Relaxed structures from a DFT study of Al on Hf's site next to interstitial Li in HfO2 (P21/c)

They can include metastable forms and reference structures, such as a clean host or a free molecule. Learned potentials proposed many of the starting structures, and made any amorphous part.

A periodic cell (AlHf47LiO96, charge +1, net moment 1 μB), relaxed in HSE06:
145
Lattice="-4.2463 10.3485 -5.2284 4.2463 10.3485 5.2284 11.134 -5.1742 -5.2284" pbc="T T T"
Hf 7.783 7.528 -8.91
O 6.203 6.414 -7.941
O 6.692 3.901 -7.722
O 6.652 9.093 -7.68
O 8.562 1.617 -7.07
O 3.384 6.883 -7.053
O 8.529 6.867 -7.043
Hf 5.089 2.827 -6.758
Hf -0.049 7.993 -6.735
Hf 5.108 7.959 -6.741
Hf 7.261 0.258 -6.34
Hf 2.196 5.39 -6.305
Hf 7.344 5.379 -6.301
Hf 2.215 10.567 -6.314
Hf 7.348 10.572 -6.296
O 9.574 -1.19 -6.01
O 3.923 4.308 -6.021
O 9.043 4.263 -6.011
O -1.23 9.482 -6.017
O 3.93 9.464 -6.043
O 9.05 9.464 -6.014
O 5.784 1.33 -5.368
O 0.64 11.682 -5.352
O 10.879 -3.754 -5.319
O 10.883 1.345 -5.335
O 0.635 6.517 -5.336
O 5.773 6.506 -5.336
O 10.885 6.502 -5.343
O 5.773 11.691 -5.336
O 10.898 11.686 -5.338
Li 9.174 -2.832 -5.111
O 6.239 3.835 -5.11
O 1.108 9.027 -5.114
O 6.242 9.019 -5.094
O 8.112 0.82 -4.511
O 8.091 6.046 -4.424
O 2.961 6.06 -4.436
O -2.172 11.238 -4.431
O 2.961 11.232 -4.446
O 8.093 11.236 -4.424
Hf 9.845 -0.181 -4.076
Hf 4.674 4.962 -4.136
Hf 9.81 4.956 -4.141
Hf -0.462 10.132 -4.146
Hf 4.673 10.132 -4.14
Hf 9.799 10.134 -4.15
Hf 9.827 15.282 -4.131
Hf 6.923 2.363 -3.703
Hf 12.048 2.38 -3.709
Hf 1.776 7.548 -3.699
Hf 6.906 7.549 -3.692
Hf 12.016 7.547 -3.716
Hf 1.767 12.722 -3.707
Hf 6.889 12.728 -3.7
Hf 12.038 12.711 -3.708
O 8.643 -1.766 -3.489
O 8.63 3.447 -3.417
O 3.481 3.477 -3.41
O -1.648 8.637 -3.399
O 3.487 8.644 -3.412
O 8.639 8.632 -3.403
O -1.653 13.827 -3.4
O 3.489 13.805 -3.421
O 8.604 13.836 -3.404
O 5.344 1.252 -2.746
O 10.476 1.269 -2.713
O 0.208 6.411 -2.731
O 5.338 6.424 -2.725
O 10.489 6.439 -2.712
O 0.198 11.604 -2.733
O 5.328 11.6 -2.728
O 10.449 11.607 -2.716
O 5.3 16.768 -2.714
O 5.799 -1.264 -2.497
O 0.621 3.842 -2.479
O 5.816 3.901 -2.506
O 10.937 3.933 -2.498
O 0.669 9.084 -2.498
O 5.807 9.086 -2.493
O 10.967 9.104 -2.484
O 0.673 14.268 -2.506
O 5.802 14.264 -2.5
O 7.675 1.681 -1.85
O 2.519 1.693 -1.841
O 12.784 1.708 -1.819
O 2.514 6.872 -1.826
O 7.657 6.88 -1.811
O 12.859 6.935 -1.806
O 2.514 12.058 -1.821
O 7.643 12.061 -1.819
O 2.499 17.249 -1.816
Hf 4.227 2.803 -1.532
Hf 9.374 2.816 -1.521
Hf -0.888 7.97 -1.523
Hf 4.223 7.971 -1.527
Hf 9.361 7.972 -1.521
Hf -0.893 13.151 -1.532
Hf 4.225 13.151 -1.53
Hf 1.288 0.273 -1.072
Hf 1.3 5.365 -1.112
Hf 6.456 5.386 -1.086
Hf 11.622 5.414 -1.103
Hf 1.331 10.561 -1.091
Hf 6.456 10.563 -1.088
Hf 1.334 15.737 -1.099
O 3.032 4.285 -0.804
O 8.172 4.289 -0.798
O 13.311 4.303 -0.789
O 3.044 9.469 -0.797
O 8.192 9.477 -0.798
O 3.061 14.666 -0.824
O 4.889 6.506 -0.118
O 10.028 6.513 -0.096
O 4.892 11.685 -0.111
O 5.357 3.847 0.107
O 10.507 3.864 0.112
O 0.24 9.023 0.111
O 5.363 9.021 0.114
O 10.524 9.026 0.111
O 0.234 14.191 0.11
O 5.366 14.204 0.119
O 0.24 19.377 0.123
O 0.339 3.997 0.278
O 2.087 6.077 0.77
O 7.202 6.055 0.795
O 12.37 6.114 0.773
O 2.063 11.22 0.797
O 7.21 11.231 0.791
O 2.081 16.401 0.781
Hf 3.779 4.966 1.074
Hf 8.911 4.952 1.085
Hf 3.789 10.138 1.08
Hf 8.901 10.133 1.091
Hf 3.794 15.315 1.08
Hf 6.013 7.551 1.522
Hf 6.02 12.735 1.528
Hf 11.069 7.549 1.571
O 2.603 13.799 1.741
O 2.611 8.649 1.821
O 7.738 8.639 1.817
O 4.444 6.44 2.494
O 4.381 11.649 2.497
O 4.919 9.133 2.728
Al 3.36 13.053 3.216
Hf 3.361 7.982 3.695

A periodic cell (AlHf47LiO96), relaxed in HSE06:
145
Lattice="-4.2463 10.3485 -5.2284 4.2463 10.3485 5.2284 11.134 -5.1742 -5.2284" pbc="T T T"
Hf 7.778 7.591 -8.933
O 6.207 6.418 -7.949
O 6.695 3.904 -7.72
O 6.647 9.082 -7.672
O 8.564 1.666 -7.065
O 3.383 6.871 -7.053
O 8.526 6.891 -7.037
Hf 5.132 2.778 -6.747
Hf -0.051 8.008 -6.733
Hf 5.106 7.958 -6.747
Hf 7.451 0.14 -6.323
Hf 2.208 5.381 -6.298
Hf 7.35 5.394 -6.317
Hf 2.214 10.57 -6.312
Hf 7.342 10.571 -6.306
O 9.2 -1.047 -6.069
O 3.928 4.277 -6.018
O 9.054 4.283 -6.023
O -1.24 9.5 -6.025
O 3.922 9.46 -6.039
O 9.051 9.476 -6.019
O 5.818 1.297 -5.358
O 0.638 11.69 -5.35
O 10.841 -3.707 -5.34
O 10.896 1.349 -5.342
O 0.638 6.519 -5.335
O 5.771 6.501 -5.343
O 10.883 6.506 -5.345
O 5.769 11.686 -5.339
O 10.9 11.699 -5.345
Li 9.098 -2.796 -5.139
O 6.247 3.825 -5.113
O 1.096 9.032 -5.114
O 6.236 9.018 -5.093
O 8.132 0.831 -4.466
O 8.086 6.047 -4.426
O 2.968 6.059 -4.44
O 2.958 11.231 -4.44
O 8.09 11.238 -4.428
O -2.191 11.257 -4.439
Hf -0.48 10.145 -4.155
Hf 9.876 -0.232 -4.147
Hf 4.677 4.949 -4.143
Hf 9.802 4.951 -4.144
Hf 4.673 10.131 -4.138
Hf 9.801 10.141 -4.138
Hf 9.817 15.295 -4.124
Hf 6.926 2.339 -3.724
Hf 12.044 2.373 -3.707
Hf 1.772 7.542 -3.694
Hf 6.9 7.547 -3.694
Hf 11.999 7.543 -3.722
Hf 1.765 12.725 -3.705
Hf 6.901 12.727 -3.694
Hf 12.028 12.719 -3.701
O 8.648 -1.789 -3.487
O 8.628 3.446 -3.423
O 3.46 3.489 -3.398
O -1.646 8.647 -3.408
O 3.483 8.644 -3.413
O 8.621 8.643 -3.404
O -1.608 13.823 -3.396
O 3.493 13.801 -3.421
O 8.615 13.83 -3.398
O 5.337 1.256 -2.742
O 10.482 1.253 -2.727
O 0.207 6.415 -2.73
O 5.335 6.424 -2.731
O 10.472 6.426 -2.717
O 0.199 11.607 -2.734
O 5.33 11.602 -2.725
O 10.48 11.591 -2.73
O 5.296 16.765 -2.711
O 5.804 -1.259 -2.496
O 5.808 3.904 -2.51
O 10.934 3.925 -2.499
O 0.674 9.091 -2.503
O 5.799 9.087 -2.49
O 10.943 9.073 -2.501
O 0.696 14.278 -2.501
O 5.804 14.261 -2.492
O 0.559 3.855 -2.443
O 2.508 1.707 -1.836
O 7.662 1.69 -1.839
O 12.785 1.711 -1.817
O 2.513 6.869 -1.827
O 7.655 6.878 -1.816
O 12.843 6.917 -1.819
O 7.656 12.046 -1.821
O 2.514 12.062 -1.818
O 2.5 17.261 -1.812
Hf 4.231 2.809 -1.534
Hf 9.371 2.802 -1.531
Hf -0.88 7.978 -1.529
Hf 4.212 7.966 -1.526
Hf 9.358 7.979 -1.522
Hf -0.895 13.16 -1.531
Hf 4.222 13.157 -1.526
Hf 1.26 0.302 -1.071
Hf 1.295 5.339 -1.072
Hf 6.459 5.385 -1.093
Hf 11.611 5.407 -1.108
Hf 1.328 10.562 -1.093
Hf 6.451 10.565 -1.085
Hf 1.333 15.748 -1.098
O 3.053 4.295 -0.798
O 8.177 4.287 -0.802
O 13.301 4.302 -0.781
O 3.043 9.472 -0.796
O 8.172 9.468 -0.794
O 3.067 14.681 -0.83
O 4.904 6.512 -0.122
O 10.018 6.501 -0.1
O 4.886 11.69 -0.11
O 5.37 3.849 0.107
O 10.506 3.855 0.115
O 0.24 9.024 0.112
O 5.357 9.029 0.122
O 10.505 9 0.115
O 0.232 14.2 0.108
O 5.36 14.208 0.139
O 0.231 19.399 0.126
O 0.408 4.006 0.308
O 2.129 6.115 0.774
O 7.205 6.056 0.797
O 12.354 6.112 0.77
O 2.055 11.218 0.791
O 7.206 11.244 0.792
O 2.076 16.405 0.788
Hf 8.912 4.95 1.083
Hf 3.794 4.975 1.078
Hf 3.781 10.149 1.09
Hf 8.919 10.15 1.07
Hf 3.785 15.324 1.087
Hf 6.024 7.563 1.521
Hf 6 12.732 1.541
Hf 11.058 7.545 1.574
O 2.586 13.796 1.716
O 7.745 8.647 1.816
O 2.601 8.666 1.833
O 4.453 6.452 2.494
O 4.359 11.67 2.501
O 4.915 9.146 2.732
Al 3.288 13.122 3.251
Hf 3.357 7.993 3.697

A periodic cell (AlHf47LiO96, charge +1, net moment 1 μB), relaxed in DD-r2SCAN (22% exact exchange):
145
Lattice="-4.2408 10.328 -5.2028 4.2408 10.328 5.2028 11.0645 -5.164 -5.2028" pbc="T T T"
Hf 7.714 7.523 -8.872
O 6.144 6.401 -7.902
O 6.646 3.895 -7.688
O 6.605 9.076 -7.645
O 8.492 1.629 -7.02
O 3.335 6.885 -7
O 8.452 6.875 -6.993
Hf 5.05 2.817 -6.722
Hf 5.065 7.941 -6.705
Hf -0.067 7.974 -6.698
Hf 7.214 0.251 -6.305
Hf 2.167 5.375 -6.272
Hf 7.29 5.367 -6.272
Hf 2.184 10.543 -6.28
Hf 7.294 10.548 -6.262
O 9.487 -1.176 -6.001
O 3.901 4.318 -6.007
O 8.995 4.273 -5.997
O -1.228 9.483 -6.003
O 3.907 9.464 -6.026
O 9.003 9.465 -5.999
O 10.802 -3.736 -5.303
O 5.738 1.325 -5.334
O 10.805 1.344 -5.301
O 0.611 6.506 -5.302
O 5.725 6.494 -5.305
O 10.81 6.491 -5.312
O 0.615 11.661 -5.319
O 5.724 11.67 -5.302
O 10.824 11.665 -5.306
Li 9.104 -2.824 -5.088
O 6.201 3.824 -5.089
O 1.093 9.007 -5.091
O 6.204 8.999 -5.072
O 8.05 0.807 -4.471
O 2.921 6.028 -4.395
O 8.027 6.016 -4.385
O -2.193 11.197 -4.392
O 2.919 11.19 -4.404
O 8.029 11.196 -4.383
Hf 9.751 4.949 -4.119
Hf 4.642 4.955 -4.115
Hf -0.473 10.117 -4.125
Hf 4.64 10.116 -4.116
Hf 9.743 10.117 -4.126
Hf 9.769 15.257 -4.112
Hf 9.786 -0.176 -4.047
Hf 6.877 2.362 -3.684
Hf 11.977 2.379 -3.689
Hf 1.754 7.535 -3.679
Hf 6.862 7.537 -3.673
Hf 11.946 7.533 -3.698
Hf 1.746 12.701 -3.688
Hf 6.845 12.707 -3.679
Hf 11.968 12.689 -3.69
O 8.598 -1.773 -3.477
O 8.592 3.423 -3.414
O 3.469 3.45 -3.41
O -1.636 8.601 -3.399
O 3.475 8.606 -3.412
O 8.602 8.596 -3.402
O -1.643 13.782 -3.4
O 3.477 13.757 -3.42
O 8.567 13.794 -3.401
O 5.305 1.249 -2.726
O 10.412 1.264 -2.69
O 0.193 6.394 -2.71
O 5.299 6.41 -2.706
O 10.424 6.424 -2.692
O 0.182 11.579 -2.715
O 5.289 11.576 -2.708
O 10.387 11.582 -2.696
O 5.261 16.734 -2.693
O 5.768 -1.257 -2.485
O 0.612 3.831 -2.465
O 5.787 3.896 -2.497
O 10.884 3.926 -2.489
O 0.665 9.068 -2.49
O 5.778 9.071 -2.485
O 10.915 9.086 -2.475
O 0.668 14.241 -2.498
O 5.773 14.238 -2.49
O 2.492 1.707 -1.815
O 7.62 1.697 -1.822
O 12.704 1.724 -1.791
O 2.482 6.877 -1.797
O 7.602 6.886 -1.783
O 12.784 6.932 -1.786
O 2.481 12.055 -1.793
O 7.589 12.056 -1.792
O 2.467 17.234 -1.787
Hf 4.205 2.795 -1.523
Hf 9.326 2.808 -1.511
Hf -0.884 7.951 -1.514
Hf 4.199 7.95 -1.519
Hf 9.314 7.953 -1.511
Hf -0.893 13.122 -1.524
Hf 4.202 13.121 -1.52
Hf 1.277 0.27 -1.07
Hf 1.287 5.349 -1.103
Hf 6.42 5.373 -1.08
Hf 11.561 5.4 -1.097
Hf 1.32 10.537 -1.086
Hf 6.422 10.539 -1.083
Hf 1.323 15.702 -1.092
O 3.026 4.293 -0.815
O 8.144 4.3 -0.809
O 13.257 4.311 -0.8
O 3.042 9.47 -0.811
O 8.165 9.478 -0.81
O 3.058 14.657 -0.836
O 4.858 6.494 -0.112
O 9.972 6.5 -0.089
O 4.863 11.663 -0.107
O 5.337 3.837 0.102
O 10.464 3.856 0.109
O 0.246 9.003 0.107
O 5.345 9 0.109
O 10.48 9.004 0.109
O 0.241 14.16 0.106
O 5.346 14.173 0.117
O 0.246 19.338 0.118
O 0.321 3.986 0.264
O 2.066 6.046 0.786
O 7.155 6.023 0.811
O 12.306 6.094 0.78
O 2.042 11.177 0.809
O 7.164 11.189 0.805
O 2.059 16.346 0.796
Hf 8.872 4.946 1.083
Hf 3.765 4.96 1.071
Hf 3.776 10.12 1.075
Hf 8.863 10.116 1.088
Hf 3.779 15.285 1.079
Hf 5.987 7.54 1.516
Hf 5.995 12.711 1.521
Hf 11.018 7.537 1.567
O 2.612 13.747 1.717
O 2.619 8.612 1.795
O 7.721 8.601 1.792
O 4.424 6.424 2.488
O 4.365 11.619 2.487
O 4.911 9.114 2.71
Al 3.355 13.015 3.203
Hf 3.358 7.962 3.679

A periodic cell (AlHf47LiO96), relaxed in DD-r2SCAN (22% exact exchange):
145
Lattice="-4.2408 10.328 -5.2028 4.2408 10.328 5.2028 11.0645 -5.164 -5.2028" pbc="T T T"
Hf 7.711 7.575 -8.888
O 6.146 6.402 -7.901
O 6.646 3.897 -7.685
O 6.597 9.063 -7.638
O 8.488 1.677 -7.012
O 3.332 6.874 -7
O 8.449 6.894 -6.984
Hf 5.088 2.769 -6.712
Hf 5.061 7.939 -6.71
Hf -0.07 7.987 -6.697
Hf 7.394 0.135 -6.291
Hf 2.176 5.366 -6.265
Hf 7.292 5.378 -6.284
Hf 2.182 10.544 -6.278
Hf 7.285 10.545 -6.274
O 9.144 -1.04 -6.051
O 3.903 4.287 -6.002
O 9.004 4.291 -6.008
O -1.239 9.498 -6.009
O 3.897 9.458 -6.021
O 9.002 9.475 -6.004
O 10.765 -3.704 -5.306
O 5.768 1.294 -5.325
O 10.82 1.344 -5.31
O 0.612 6.507 -5.302
O 5.72 6.489 -5.309
O 10.806 6.492 -5.312
O 0.612 11.666 -5.317
O 5.718 11.664 -5.306
O 10.823 11.674 -5.312
Li 9.03 -2.795 -5.118
O 6.207 3.814 -5.091
O 1.082 9.011 -5.092
O 6.196 8.997 -5.071
O 8.068 0.812 -4.429
O 2.926 6.027 -4.399
O 8.019 6.014 -4.385
O -2.208 11.213 -4.397
O 2.916 11.188 -4.399
O 8.023 11.195 -4.387
Hf 9.814 -0.233 -4.124
Hf 4.643 4.941 -4.12
Hf 9.742 4.943 -4.121
Hf -0.489 10.127 -4.131
Hf 4.638 10.114 -4.114
Hf 9.742 10.123 -4.116
Hf 9.759 15.269 -4.103
Hf 6.879 2.337 -3.704
Hf 11.972 2.37 -3.688
Hf 1.751 7.53 -3.675
Hf 6.854 7.534 -3.674
Hf 11.928 7.528 -3.703
Hf 1.744 12.702 -3.685
Hf 6.855 12.705 -3.675
Hf 11.956 12.695 -3.682
O 8.601 -1.797 -3.476
O 8.589 3.419 -3.421
O 3.446 3.461 -3.396
O -1.635 8.608 -3.407
O 3.469 8.607 -3.411
O 8.582 8.605 -3.403
O -1.599 13.775 -3.394
O 3.479 13.752 -3.419
O 8.574 13.786 -3.395
O 10.415 1.246 -2.708
O 5.296 1.251 -2.722
O 0.191 6.399 -2.711
O 5.293 6.408 -2.71
O 10.406 6.411 -2.696
O 0.183 11.581 -2.713
O 5.289 11.577 -2.705
O 10.413 11.565 -2.709
O 5.255 16.73 -2.691
O 5.771 -1.254 -2.485
O 5.779 3.897 -2.501
O 10.879 3.918 -2.49
O 0.668 9.073 -2.494
O 5.769 9.07 -2.481
O 10.888 9.056 -2.492
O 0.689 14.25 -2.492
O 5.774 14.234 -2.482
O 0.551 3.846 -2.434
O 2.479 1.721 -1.808
O 7.606 1.703 -1.812
O 12.702 1.725 -1.789
O 2.481 6.873 -1.8
O 7.597 6.882 -1.788
O 12.768 6.914 -1.799
O 7.6 12.04 -1.794
O 2.481 12.057 -1.789
O 2.467 17.245 -1.783
Hf 4.207 2.799 -1.525
Hf 9.322 2.792 -1.522
Hf 4.189 7.946 -1.516
Hf -0.879 7.956 -1.519
Hf 9.309 7.959 -1.512
Hf -0.895 13.129 -1.522
Hf 4.197 13.126 -1.516
Hf 1.249 0.296 -1.065
Hf 1.285 5.324 -1.067
Hf 6.422 5.37 -1.086
Hf 11.549 5.392 -1.101
Hf 1.316 10.536 -1.087
Hf 6.414 10.54 -1.078
Hf 1.321 15.711 -1.091
O 3.048 4.303 -0.81
O 8.147 4.296 -0.812
O 13.246 4.309 -0.792
O 3.039 9.471 -0.808
O 8.142 9.467 -0.805
O 3.062 14.67 -0.842
O 4.873 6.499 -0.114
O 9.961 6.489 -0.093
O 4.855 11.668 -0.102
O 5.35 3.837 0.103
O 10.462 3.846 0.111
O 0.244 9.002 0.108
O 5.336 9.007 0.118
O 10.459 8.979 0.112
O 0.236 14.167 0.103
O 5.339 14.176 0.136
O 0.235 19.355 0.122
O 0.409 3.99 0.299
O 7.158 6.023 0.813
O 2.108 6.084 0.788
O 12.288 6.09 0.778
O 2.033 11.175 0.804
O 7.159 11.202 0.808
O 2.052 16.35 0.802
Hf 8.872 4.942 1.081
Hf 3.779 4.966 1.074
Hf 3.766 10.131 1.087
Hf 8.879 10.132 1.068
Hf 3.77 15.295 1.083
Hf 5.995 7.55 1.516
Hf 5.973 12.708 1.536
Hf 11.006 7.532 1.569
O 2.59 13.749 1.691
O 2.607 8.629 1.809
O 7.725 8.608 1.792
O 4.431 6.435 2.489
O 4.339 11.643 2.496
O 4.905 9.127 2.715
Al 3.279 13.096 3.234
Hf 3.352 7.972 3.682

A periodic cell (AlHf47LiO96, charge +1, net moment 1 μB), relaxed in r2SCAN:
145
Lattice="-4.2421 10.3633 -5.2226 4.2421 10.3633 5.2226 11.0983 -5.1817 -5.2226" pbc="T T T"
Hf 7.749 7.541 -8.903
O 6.169 6.417 -7.937
O 6.677 3.905 -7.713
O 6.638 9.104 -7.675
O 8.53 1.645 -7.044
O 3.355 6.904 -7.022
O 8.485 6.897 -7.015
Hf 5.085 2.815 -6.742
Hf -0.056 8.009 -6.723
Hf 5.087 7.972 -6.729
Hf 7.294 0.226 -6.329
Hf 2.183 5.394 -6.295
Hf 7.315 5.387 -6.299
Hf 2.198 10.584 -6.307
Hf 7.319 10.588 -6.291
O 9.427 -1.149 -6.028
O 3.92 4.321 -6.031
O 9.026 4.289 -6.025
O -1.224 9.52 -6.032
O 3.922 9.495 -6.049
O 9.033 9.499 -6.027
O 5.779 1.315 -5.361
O 10.83 -3.706 -5.337
O 10.841 1.348 -5.329
O 0.619 6.529 -5.327
O 5.743 6.514 -5.329
O 10.839 6.515 -5.335
O 0.621 11.702 -5.342
O 5.742 11.709 -5.325
O 10.854 11.712 -5.33
Li 9.108 -2.822 -5.104
O 6.228 3.831 -5.106
O 1.106 9.038 -5.11
O 6.23 9.028 -5.092
O 8.084 0.814 -4.473
O 2.938 6.046 -4.409
O 8.053 6.035 -4.401
O -2.195 11.231 -4.406
O 2.935 11.227 -4.418
O 8.057 11.233 -4.399
Hf 9.811 -0.193 -4.074
Hf 4.662 4.964 -4.13
Hf 9.78 4.96 -4.134
Hf -0.466 10.147 -4.141
Hf 4.661 10.145 -4.131
Hf 9.775 10.148 -4.137
Hf 9.79 15.302 -4.123
Hf 6.898 2.361 -3.703
Hf 12.003 2.381 -3.704
Hf 1.765 7.558 -3.699
Hf 6.882 7.557 -3.69
Hf 11.974 7.554 -3.716
Hf 1.755 12.738 -3.704
Hf 6.865 12.743 -3.694
Hf 11.998 12.73 -3.704
O 8.619 -1.783 -3.483
O 8.616 3.434 -3.43
O 3.475 3.464 -3.422
O -1.633 8.631 -3.418
O 3.489 8.635 -3.429
O 8.625 8.627 -3.418
O -1.638 13.827 -3.419
O 3.488 13.802 -3.433
O 8.595 13.835 -3.417
O 5.317 1.254 -2.741
O 10.435 1.263 -2.707
O 0.199 6.419 -2.728
O 5.312 6.432 -2.72
O 10.444 6.441 -2.707
O 0.182 11.619 -2.729
O 5.303 11.615 -2.719
O 10.427 11.61 -2.709
O 5.271 16.787 -2.704
O 5.79 -1.261 -2.493
O 0.607 3.849 -2.45
O 5.807 3.911 -2.506
O 10.916 3.936 -2.497
O 0.678 9.102 -2.5
O 5.801 9.103 -2.493
O 10.948 9.107 -2.486
O 0.677 14.292 -2.507
O 5.795 14.284 -2.494
O 2.5 1.717 -1.816
O 7.639 1.705 -1.823
O 12.736 1.733 -1.795
O 2.495 6.908 -1.802
O 7.624 6.909 -1.789
O 12.807 6.952 -1.791
O 2.49 12.099 -1.795
O 7.618 12.091 -1.799
O 2.476 17.297 -1.792
Hf 4.221 2.811 -1.529
Hf 9.35 2.819 -1.516
Hf -0.878 7.986 -1.52
Hf 4.217 7.986 -1.523
Hf 9.34 7.986 -1.515
Hf -0.889 13.172 -1.526
Hf 4.214 13.171 -1.522
Hf 1.275 0.281 -1.077
Hf 1.3 5.381 -1.115
Hf 6.437 5.396 -1.088
Hf 11.579 5.42 -1.103
Hf 1.324 10.578 -1.092
Hf 6.437 10.58 -1.087
Hf 1.326 15.763 -1.099
O 3.042 4.316 -0.823
O 8.163 4.314 -0.814
O 13.288 4.333 -0.809
O 3.051 9.506 -0.818
O 8.181 9.507 -0.813
O 3.065 14.71 -0.843
O 4.867 6.518 -0.115
O 9.987 6.519 -0.091
O 4.871 11.704 -0.107
O 5.356 3.849 0.105
O 10.491 3.865 0.113
O 0.251 9.033 0.11
O 5.361 9.032 0.112
O 10.509 9.025 0.112
O 0.245 14.211 0.106
O 5.359 14.222 0.129
O 0.245 19.415 0.122
O 0.366 4.014 0.286
O 7.171 6.043 0.817
O 2.069 6.061 0.794
O 12.327 6.11 0.788
O 2.044 11.211 0.816
O 7.184 11.232 0.811
O 2.062 16.402 0.802
Hf 3.782 4.972 1.076
Hf 8.891 4.955 1.089
Hf 8.89 10.148 1.087
Hf 3.783 10.153 1.083
Hf 3.783 15.334 1.087
Hf 6 7.563 1.52
Hf 6 12.748 1.53
Hf 11.032 7.555 1.574
O 2.612 13.791 1.718
O 2.62 8.636 1.795
O 7.736 8.631 1.795
O 4.427 6.447 2.494
O 4.362 11.663 2.497
O 4.92 9.149 2.723
Al 3.342 13.081 3.239
Hf 3.36 7.997 3.693

A periodic cell (AlHf47LiO96), relaxed in r2SCAN:
145
Lattice="-4.2421 10.3633 -5.2226 4.2421 10.3633 5.2226 11.0983 -5.1817 -5.2226" pbc="T T T"
Hf 7.743 7.6 -8.927
O 6.171 6.424 -7.942
O 6.676 3.91 -7.713
O 6.628 9.095 -7.665
O 8.521 1.684 -7.037
O 3.353 6.897 -7.024
O 8.481 6.919 -7.01
Hf 5.113 2.782 -6.735
Hf -0.058 8.019 -6.72
Hf 5.084 7.972 -6.735
Hf 7.423 0.139 -6.315
Hf 2.189 5.388 -6.29
Hf 7.318 5.402 -6.312
Hf 2.195 10.585 -6.304
Hf 7.311 10.587 -6.299
O 9.17 -1.041 -6.07
O 3.92 4.3 -6.028
O 9.033 4.307 -6.035
O -1.233 9.531 -6.034
O 3.913 9.49 -6.045
O 9.031 9.508 -6.03
O 10.798 -3.697 -5.347
O 5.786 1.299 -5.348
O 10.85 1.351 -5.332
O 0.618 6.529 -5.324
O 5.739 6.511 -5.335
O 10.836 6.516 -5.335
O 0.619 11.707 -5.34
O 5.736 11.704 -5.328
O 10.854 11.717 -5.334
Li 9.053 -2.801 -5.13
O 6.233 3.826 -5.108
O 1.096 9.041 -5.108
O 6.222 9.027 -5.088
O 8.095 0.817 -4.443
O 2.942 6.047 -4.413
O 8.046 6.035 -4.402
O 2.932 11.227 -4.414
O 8.051 11.234 -4.402
O -2.207 11.25 -4.413
Hf 9.844 -0.237 -4.137
Hf 4.663 4.953 -4.136
Hf 9.773 4.956 -4.135
Hf 4.657 10.143 -4.128
Hf -0.483 10.156 -4.145
Hf 9.773 10.153 -4.129
Hf 9.786 15.314 -4.117
Hf 6.899 2.34 -3.72
Hf 12.004 2.374 -3.704
Hf 1.758 7.549 -3.69
Hf 11.959 7.549 -3.719
Hf 6.874 7.555 -3.692
Hf 1.751 12.74 -3.701
Hf 6.873 12.743 -3.691
Hf 11.987 12.734 -3.698
O 8.622 -1.801 -3.488
O 8.612 3.431 -3.436
O 3.459 3.472 -3.412
O -1.635 8.637 -3.423
O 3.481 8.635 -3.427
O 8.604 8.635 -3.418
O -1.597 13.822 -3.411
O 3.49 13.8 -3.433
O 8.598 13.833 -3.411
O 5.309 1.255 -2.734
O 10.441 1.25 -2.72
O 0.192 6.418 -2.722
O 5.307 6.43 -2.725
O 10.428 6.432 -2.71
O 0.184 11.62 -2.726
O 5.302 11.615 -2.718
O 10.438 11.604 -2.722
O 5.267 16.785 -2.702
O 5.792 -1.258 -2.492
O 5.8 3.912 -2.508
O 10.911 3.931 -2.497
O 0.677 9.104 -2.501
O 5.79 9.102 -2.489
O 10.919 9.087 -2.499
O 0.699 14.299 -2.499
O 5.794 14.282 -2.489
O 0.563 3.856 -2.437
O 2.491 1.726 -1.814
O 7.628 1.709 -1.817
O 12.736 1.732 -1.794
O 2.491 6.897 -1.804
O 7.619 6.906 -1.794
O 12.796 6.935 -1.804
O 2.492 12.098 -1.794
O 7.622 12.081 -1.799
O 2.478 17.303 -1.787
Hf 4.222 2.814 -1.528
Hf 9.347 2.807 -1.525
Hf -0.877 7.989 -1.523
Hf 4.202 7.978 -1.521
Hf 9.334 7.991 -1.516
Hf -0.893 13.179 -1.526
Hf 4.211 13.176 -1.519
Hf 1.253 0.302 -1.073
Hf 1.287 5.346 -1.073
Hf 6.438 5.393 -1.092
Hf 11.573 5.416 -1.107
Hf 1.319 10.578 -1.092
Hf 6.429 10.58 -1.085
Hf 1.324 15.77 -1.096
O 3.055 4.319 -0.815
O 8.165 4.311 -0.817
O 13.275 4.325 -0.798
O 3.045 9.503 -0.814
O 8.16 9.499 -0.81
O 3.067 14.718 -0.844
O 4.881 6.522 -0.118
O 9.979 6.511 -0.095
O 4.864 11.708 -0.106
O 5.366 3.85 0.106
O 10.488 3.857 0.115
O 0.249 9.033 0.111
O 5.352 9.036 0.12
O 10.485 9.009 0.116
O 0.24 14.216 0.106
O 5.354 14.224 0.14
O 0.238 19.425 0.125
O 0.413 4.009 0.304
O 7.175 6.044 0.818
O 2.115 6.105 0.794
O 12.313 6.108 0.785
O 2.039 11.214 0.808
O 7.176 11.239 0.812
O 2.057 16.405 0.809
Hf 3.789 4.979 1.08
Hf 8.892 4.953 1.087
Hf 3.775 10.16 1.091
Hf 8.9 10.161 1.074
Hf 3.777 15.339 1.093
Hf 6.006 7.57 1.52
Hf 5.985 12.746 1.539
Hf 11.023 7.553 1.575
O 2.593 13.793 1.704
O 7.738 8.637 1.798
O 2.609 8.659 1.813
O 4.434 6.456 2.496
O 4.345 11.678 2.5
O 4.916 9.158 2.727
Al 3.29 13.131 3.257
Hf 3.356 8.005 3.697
